Relaxed crystal structures

TaVIr2Ge2 (I-42d), relaxed in r2SCAN:
{"group": "I-42d", "cell": {"a": 5.888, "c": 11.809}, "sites": [["Ta", "4a", 0, 0, 0], ["V", "4b", 0, 0, 0.5], ["Ir", "8d", 0.2595, 0.25, 0.125], ["Ge", "8c", 0, 0, 0.2489]]}

Ta2VIr3Ge3 (Imm2), relaxed in r2SCAN:
{"group": "Imm2", "cell": {"a": 4.193, "b": 12.559, "c": 5.922}, "sites": [["V", "2a", 0, 0, 0], ["Ta", "4d", 0, 0.3339, 0.0021], ["Ge", "2a", 0, 0, 0.494], ["Ge", "4d", 0, 0.3333, 0.5045], ["Ir", "2b", 0, 0.5, 0.7427], ["Ir", "4d", 0, 0.1628, 0.7565]]}

IrSbTe (P213), relaxed in SCAN:
{"group": "P2_13", "cell": {"a": 6.396}, "sites": [["Ir", "4a", 1, 1, 1], ["Sb", "4a", 0.628, 0.628, 0.628], ["Te", "4a", 0.3745, 0.3745, 0.3745]]}

Ta2NbVIr4Ge4 (I-42m), relaxed in r2SCAN:
{"group": "I-42m", "cell": {"a": 5.941, "c": 11.88}, "sites": [["V", "2a", 0, 0, 0], ["Nb", "2b", 0, 0, 0.5], ["Ta", "4d", 0, 0.5, 0.25], ["Ir", "8i", 0.2448, 0.2448, 0.1234], ["Ge", "4c", 0, 0.5, 0], ["Ge", "4e", 0, 0, 0.2505]]}

IrSbSe (P213), relaxed in SCAN:
{"group": "P2_13", "cell": {"a": 6.191}, "sites": [["Ir", "4a", 0.9953, 0.9953, 0.9953], ["Sb", "4a", 0.6246, 0.6246, 0.6246], ["Se", "4a", 0.3791, 0.3791, 0.3791]]}

Ta3Nb3V2Ir8Ge8 (P-4), relaxed in r2SCAN:
{"group": "P-4", "cell": {"a": 5.941, "c": 11.88}, "sites": [["Nb", "1a", 0, 0, 0], ["Ta", "1b", 0, 0, 0.5], ["Ta", "1c", 0.5, 0.5, 0], ["Ta", "1d", 0.5, 0.5, 0.5], ["V", "2g", 0, 0.5, 0.75], ["Nb", "2g", 0, 0.5, 0.2499], ["Ge", "2e", 0, 0, 0.2502], ["Ge", "2f", 0.5, 0.5, 0.2499], ["Ge", "2g", 0, 0.5, 0.0005], ["Ge", "2g", 0, 0.5, 0.4995], ["Ir", "4h", 0.2451, 0.7443, 0.8731], ["Ir", "4h", 0.7448, 0.2448, 0.3734]]}

Ta3Nb3V2Ir8Ge8 (Pm), relaxed in r2SCAN:
{"group": "Pm", "cell": {"a": 6.379, "b": 7.857, "c": 7.375, "beta": 90.03}, "sites": [["V", "1a", 0.025, 0, 0.675], ["Ta", "1b", 0.0328, 0.5, 0.6532], ["Nb", "1a", 0.5316, 0, 0.8084], ["V", "1b", 0.5262, 0.5, 0.7875], ["Nb", "2c", 0.9755, 0.2651, 0.3028], ["Ta", "2c", 0.4757, 0.2334, 0.16], ["Ir", "1a", 0.1499, 0, 0.0529], ["Ir", "1b", 0.1577, 0.5, 0.0321], ["Ir", "1a", 0.6523, 0, 0.4241], ["Ir", "1b", 0.6457, 0.5, 0.4093], ["Ir", "2c", 0.8534, 0.2506, 0.9209], ["Ir", "2c", 0.3524, 0.2522, 0.54], ["Ge", "1a", 0.7739, 0, 0.1098], ["Ge", "1b", 0.7517, 0.5, 0.0902], ["Ge", "1a", 0.249, 0, 0.375], ["Ge", "1b", 0.2713, 0.5, 0.348], ["Ge", "2c", 0.2415, 0.2471, 0.8546], ["Ge", "2c", 0.7412, 0.2517, 0.6062]]}

Ta3Nb3V2Ir8Ge8 (Pmm2), relaxed in r2SCAN:
{"group": "Pmm2", "cell": {"a": 4.203, "b": 4.203, "c": 23.734}, "sites": [["V", "1a", 0, 0, 0], ["V", "1d", 0.5, 0.5, 0.1193], ["Nb", "1a", 0, 0, 0.2421], ["Nb", "1d", 0.5, 0.5, 0.369], ["Nb", "1a", 0, 0, 0.4962], ["Ta", "1d", 0.5, 0.5, 0.6233], ["Ta", "1a", 0, 0, 0.7504], ["Ta", "1d", 0.5, 0.5, 0.8773], ["Ge", "1d", 0.5, 0.5, 0.0008], ["Ge", "1a", 0, 0, 0.1185], ["Ge", "1d", 0.5, 0.5, 0.2415], ["Ge", "1a", 0, 0, 0.3691], ["Ge", "1d", 0.5, 0.5, 0.4962], ["Ge", "1a", 0, 0, 0.6234], ["Ge", "1d", 0.5, 0.5, 0.7503], ["Ge", "1a", 0, 0, 0.8778], ["Ir", "1b", 0, 0.5, 0.0596], ["Ir", "1c", 0.5, 0, 0.1784], ["Ir", "1b", 0, 0.5, 0.3054], ["Ir", "1c", 0.5, 0, 0.4327], ["Ir", "1b", 0, 0.5, 0.5601], ["Ir", "1c", 0.5, 0, 0.6869], ["Ir", "1b", 0, 0.5, 0.8139], ["Ir", "1c", 0.5, 0, 0.9406]]}
